Relaxed surfaces of SnLa7Ta7MoO32 (P1)

Miller indices refer to the conventional cell with roughly a = 11.3 Å, b = 7.5 Å, c = 7.8 Å, alpha = 90.0°, beta = 90.0°, gamma = 90.0°. A slab's termination, or an adsorbate's site, needn't be the most stable one. Unless it was free, the lattice is the bulk crystal's, which may come from another functional.

A (100) slab (7 La, 1 Mo, 32 O, 1 Sn and 7 Ta atoms), relaxed in r2SCAN with the first 13 atoms held:
48
Lattice="7.4906 0 0 -0.0031 7.8348 0 0 0 26.794" pbc="T T F"
O 4.212 3.127 12.325
O 6.972 2.847 12.437
O 4.181 6.609 12.521
O 7.012 6.839 12.608
La 5.634 0.918 12.953
La 5.828 4.837 13.106
La 1.869 2.894 13.423
La 1.873 6.895 13.767
O 0.6 1.051 14.232
O 3.385 1.106 14.201
O 0.607 4.781 14.299
O 3.333 4.662 14.486
O 5.725 0.717 15.464
Sn 2.045 0.904 7.822
La 1.809 4.818 8.533
O 3.172 2.523 8.635
O 0.589 2.719 8.641
O 0.575 6.875 8.765
O 3.15 7.163 8.799
O 5.62 3.195 9.998
O 3.335 4.819 10.21
O 5.622 6.342 10.304
Ta 7.439 2.772 10.417
Ta 3.814 2.762 10.451
O 0.364 4.786 10.477
Ta -0.003 6.801 10.552
Ta 3.77 6.763 10.583
O 7.097 0.874 10.657
O 4.162 0.886 10.828
O 1.868 2.58 11.122
O 1.859 6.972 11.351
O 5.71 5.299 15.72
Ta 0.172 1.048 16.111
Ta 3.841 1.193 16.071
O 7.172 2.97 16.221
Ta 0.073 4.909 16.17
Mo 3.649 4.992 16.238
O 3.564 6.833 16.173
O 0.378 6.883 16.186
O 4.302 3.021 16.253
O 1.994 1.422 16.522
O 1.981 4.59 16.744
La 5.709 6.906 17.866
O 4.37 0.967 17.967
O 7.064 0.978 18.005
O 4.328 4.922 18.02
O 7.062 4.933 18.074
La 5.74 2.946 18.209

A (010) slab (14 La, 2 Mo, 64 O, 2 Sn and 14 Ta atoms), relaxed in r2SCAN with the first 40 atoms held:
96
Lattice="7.8348 0 0 -0.0341 11.2882 0 0 0 30.2795" pbc="T T F"
O 2.845 4.803 12.44
O 0.864 10.345 12.376
O 6.836 4.974 12.48
O 5.002 10.418 12.475
O 0.909 2.93 12.603
O 2.958 8.647 12.702
Ta 2.821 2.835 12.945
Ta 6.743 3.013 13.019
Ta 0.989 8.537 13.03
O 4.821 3.27 13.128
Ta 4.895 8.613 13.156
O 3.103 1.004 13.418
O 6.851 8.421 13.4
O 6.62 1.175 13.455
O 1.048 6.611 13.538
O 4.778 6.678 13.545
O 2.587 3.409 14.83
O 7.112 3.673 14.838
La 2.89 5.816 14.817
La 6.891 6.16 14.818
O 1.311 8.988 14.92
La 4.866 0.448 14.969
O 4.653 9.232 14.952
Sn 0.934 0.219 15.31
O 2.764 0.922 16.344
O 4.842 2.715 16.276
O 1.102 6.612 16.323
O 4.657 6.896 16.269
O 6.976 1.113 16.351
O 6.835 8.403 16.436
Ta 2.806 2.895 16.747
Ta 6.709 3.039 16.681
Ta 1.203 8.508 16.833
Mo 5.106 8.567 16.862
O 0.921 3.135 17.057
O 6.604 4.941 17.141
O 3.122 4.746 17.172
O 3.002 8.759 17.218
O 0.788 10.396 17.215
O 5.038 10.423 17.236
Sn 0.975 0.762 7.424
O 2.429 2.189 7.867
O 7.258 2.023 8.015
O 0.915 8.229 8.006
O 4.971 8.403 8.066
O 4.831 3.211 9.164
Ta 6.759 3.243 9.335
Ta 2.858 3.199 9.355
Ta 0.968 9.026 9.532
O 1.048 11.026 9.521
Mo 4.917 9.062 9.605
O 2.953 5.061 9.688
O 6.738 5.101 9.672
O 0.921 3.384 9.787
O 4.847 10.897 9.774
O 2.985 9.085 9.862
O 6.841 9.304 9.878
O 3.085 2.22 11.022
O 6.554 2.429 11.058
La 0.927 5.432 11.124
O 0.856 7.831 11.119
O 5.038 7.885 11.107
La 6.893 0.064 11.203
La 4.832 5.498 11.226
La 2.936 11.078 11.343
La 0.912 5.3 18.479
O 3.116 2.313 18.593
O 6.534 2.546 18.588
La 4.83 5.653 18.586
O 0.696 7.922 18.62
O 5.195 8.08 18.636
La 6.934 0.129 18.705
La 2.88 11.125 18.659
O 3.067 4.891 19.892
O 6.627 4.989 19.916
O 0.952 10.358 19.948
O 4.921 10.598 19.946
O 0.915 3.19 20.121
O 2.972 8.51 20.347
O 0.96 6.39 20.549
Ta 0.974 8.542 20.515
Ta 2.812 3.009 20.615
Ta 6.823 3.112 20.64
O 6.826 8.522 20.769
Ta 4.884 8.791 20.775
O 4.842 2.912 20.862
O 2.889 1.105 20.971
O 6.855 1.196 20.966
O 4.852 6.854 21.325
La 4.866 0.654 21.942
La 2.759 6.105 21.933
La 6.986 6.202 21.95
O 2.632 3.825 22.294
O 7.039 3.928 22.315
O 1.112 7.99 22.356
O 4.74 9.6 22.406

A (001) slab (14 La, 2 Mo, 64 O, 2 Sn and 14 Ta atoms), relaxed in r2SCAN with the first 43 atoms held:
96
Lattice="7.4906 0 0 -0.1306 11.2875 0 0 0 29.8604" pbc="T T F"
O 0.476 4.717 11.88
La 5.697 5.911 11.933
O 0.02 8.12 11.913
O 3.16 8.712 11.933
Ta 0.109 2.778 12.003
La 1.828 10.963 11.95
O 6.939 0.966 12.116
O 4.21 1.016 12.154
Mo 3.814 2.868 12.215
O 5.585 3.402 12.339
O 5.465 8.892 13.598
O 4.051 6.501 13.703
O 0.321 10.225 13.706
Ta -0.093 8.382 13.835
Ta 3.569 8.398 13.802
O 3.386 3.032 13.944
O 6.882 6.415 13.933
La 5.695 0.049 13.976
O 0.35 2.979 13.958
La 1.742 5.256 13.993
O 3.216 10.321 14.062
O 1.733 7.744 14.206
O 4.187 1.054 15.738
O 5.591 3.564 15.655
O 6.838 1.048 15.813
La 5.501 6.075 15.848
O 3.945 8.312 15.849
O 6.98 8.466 15.835
Ta -0.019 2.865 15.932
Sn 2.165 11.209 15.853
O 0.467 4.797 15.985
O 3.251 4.828 16.04
Ta 3.783 2.938 16.147
O 1.876 2.437 16.256
O 1.72 8.018 17.515
Ta 3.632 8.554 17.734
Ta 7.32 8.571 17.747
O 3.206 10.523 17.685
La 1.735 5.612 17.826
O 6.838 6.597 17.776
La 5.699 0.445 17.885
O 4.17 2.697 17.947
O 7.144 2.756 17.901
O 5.579 3.448 7.644
O 4.098 1.056 7.891
O 6.954 1.103 7.98
Sn 2.214 11.203 7.974
O 1.873 2.477 8.121
O 0.283 4.797 8.053
La 5.553 6.221 8.093
O 4.045 8.181 8.051
O 6.878 8.255 8.086
Ta 7.437 2.889 8.235
Ta 3.843 2.937 8.347
O 3.388 4.793 8.273
O 1.735 7.972 9.67
La 5.726 0.313 9.802
La 1.725 5.601 9.789
Ta 3.662 8.513 9.795
Ta 7.326 8.547 9.829
O 3.151 10.513 9.781
O 6.846 6.526 9.995
O 4.196 2.658 10.124
O 7.141 2.806 10.076
O 0.337 10.41 10.071
O 4.127 6.681 10.241
O 5.463 9.207 10.286
O 3.18 4.504 11.747
O 1.901 2.169 11.755
O 4.058 6.738 18.193
O 5.463 9.153 18.228
O 0.279 10.386 18.156
O 1.92 2.154 19.576
O 3.18 4.53 19.659
O 0.461 4.772 19.688
La 5.609 5.817 19.837
O 0.145 8.124 19.792
O 3.076 8.811 19.811
La 1.768 11.048 19.84
Ta 0.052 2.81 19.893
O 4.235 0.939 20.039
O 6.973 0.94 20.041
Mo 3.749 2.811 20.057
O 5.584 3.374 20.183
O 3.901 6.532 21.458
Ta -0.052 8.263 21.586
Ta 3.501 8.409 21.551
O 0.487 3.14 21.701
La 1.704 5.114 21.67
O 5.511 8.715 21.747
La 5.568 11.221 21.747
O 3.377 2.994 21.756
O 0.199 10.191 21.776
O 7.095 6.397 21.874
O 3.472 10.259 22.099
O 1.771 7.91 22.299

A (110) slab (14 La, 2 Mo, 64 O, 2 Sn and 14 Ta atoms), relaxed in r2SCAN with the first 42 atoms held:
96
Lattice="7.8348 0 0 -0.0312 13.475 0 0 0 29.1881" pbc="T T F"
O 1.105 3.585 12.215
O 4.66 3.85 12.329
O 1.314 6.339 12.37
O 4.656 6.525 12.533
O 3.072 9.921 12.958
O 6.589 10.042 13.083
O 6.838 5.01 13.305
La 0.916 1.31 13.418
O 0.878 11.975 13.351
Ta 2.79 11.706 13.583
La 4.835 1.332 13.665
Ta 1.206 4.877 13.693
Ta 6.712 11.813 13.743
Mo 5.109 4.91 13.75
La 4.835 8.597 13.939
O 4.79 11.966 13.977
Sn 0.903 8.216 14.095
O 3.005 4.872 14.153
O 2.845 0.148 14.257
O 6.836 0.267 14.385
O 0.715 3.364 14.865
O 5.233 3.496 14.942
O 0.791 6.234 15.061
O 5.041 6.245 15.094
O 2.733 8.226 15.345
O 6.944 8.381 15.457
O 2.556 11.135 15.468
O 7.08 11.35 15.623
O 1.048 1.04 16.175
O 4.778 1.092 16.218
O 4.811 9.755 16.285
O 2.958 3.198 16.612
La 2.935 5.923 16.663
Ta 0.989 2.924 16.823
Ta 2.775 9.643 16.777
Ta 6.678 9.799 16.802
La 2.859 13.144 16.796
La 6.86 6.248 16.869
Ta 4.895 2.917 16.969
La 6.86 13.429 16.989
O 6.851 2.622 17.066
O 0.89 9.67 17.168
Sn 0.889 11.993 7.922
O 0.844 10.238 9.024
O 2.537 12.334 9.212
O 2.736 1.841 9.281
O 7.135 12.487 9.261
O 6.978 2.079 9.447
O 0.964 5.176 9.888
O 4.739 5.223 9.924
O 2.878 7.272 10.209
O 4.879 0.339 10.338
Ta 2.937 0.359 10.421
La 2.727 10.149 10.428
Ta 6.839 0.505 10.473
La 2.851 3.64 10.502
O 4.947 8.891 10.458
Ta 1.017 6.938 10.646
O 6.794 6.85 10.588
La 6.906 10.396 10.567
La 6.845 3.849 10.749
Ta 4.857 6.934 10.675
O 0.943 0.454 11.01
O 0.808 8.793 11.121
O 3.086 12.202 11.755
O 6.554 12.417 11.903
O 3.105 1.64 11.974
O 6.634 1.8 12.072
O 0.89 4.852 17.337
O 4.967 4.891 17.632
O 2.96 7.945 18.006
O 6.606 8.177 18.117
O 3.135 10.825 18.238
O 6.537 10.961 18.339
O 1.058 12.894 18.408
O 1.2 2.228 18.613
O 4.784 13.205 18.687
O 4.646 2.476 18.754
Ta 1.141 0.639 19.849
O 6.894 1.026 19.82
La 0.849 10.772 19.798
O 0.851 7.937 19.865
Ta 2.844 7.905 19.917
Ta 6.699 7.952 20.014
O 4.768 8.352 19.966
La 4.777 10.943 20.052
O 2.941 0.806 20.214
Mo 5.084 0.866 20.221
La 4.789 4.453 20.153
O 3.156 6.138 20.414
O 6.406 6.148 20.408
O 2.726 9.635 20.762
O 6.81 9.65 20.869
O 0.73 12.686 21.006
O 4.937 2.358 21.251
O 5.089 12.975 21.331
